Relaxed point defects in Zr (P63/mmc)

Each is one defect in a periodic cell, named by the atoms that it adds and removes. Nearby atoms may have rearranged, and its site needn't be the most stable one. Unless it was free, the lattice is the bulk crystal's, which may come from another functional.

Se in place of one Zr atom (SeZr47), relaxed in r2SCAN:
48
Lattice="0 0 10.3051 9.7365 5.6214 0 -9.7365 5.6214 0" pbc="T T T"
Zr -3.186 1.912 1.288
Se 0 1.874 1.288
Zr 3.186 1.912 1.288
Zr -1.626 4.613 1.288
Zr 1.626 4.613 1.288
Zr -4.883 4.693 1.288
Zr 4.883 4.693 1.288
Zr -3.246 7.495 1.288
Zr 0 7.478 1.288
Zr 3.246 7.495 1.288
Zr -1.559 10.338 1.288
Zr 1.559 10.338 1.288
Zr -1.59 0.956 3.856
Zr 1.59 0.956 3.856
Zr 0 3.71 3.856
Zr -3.284 3.77 3.886
Zr 3.284 3.77 3.886
Zr -1.628 6.508 3.855
Zr 1.628 6.508 3.855
Zr -4.909 6.588 3.855
Zr 4.909 6.588 3.855
Zr 0 9.324 3.886
Zr -3.2 9.389 3.855
Zr 3.2 9.389 3.855
Zr -3.219 1.865 6.441
Zr 0 1.874 6.441
Zr 3.219 1.865 6.441
Zr -8.119 4.712 6.441
Zr -4.894 4.699 6.441
Zr -1.601 4.666 6.441
Zr 1.601 4.666 6.441
Zr 4.894 4.699 6.441
Zr 8.119 4.712 6.441
Zr -3.246 7.495 6.441
Zr 0 7.465 6.441
Zr 3.246 7.495 6.441
Zr -1.59 0.956 9.025
Zr 1.59 0.956 9.025
Zr 0 3.71 9.025
Zr -3.284 3.77 8.996
Zr 3.284 3.77 8.996
Zr -1.628 6.508 9.026
Zr 1.628 6.508 9.026
Zr -4.909 6.588 9.026
Zr 4.909 6.588 9.026
Zr 0 9.324 8.996
Zr -3.2 9.389 9.026
Zr 3.2 9.389 9.026
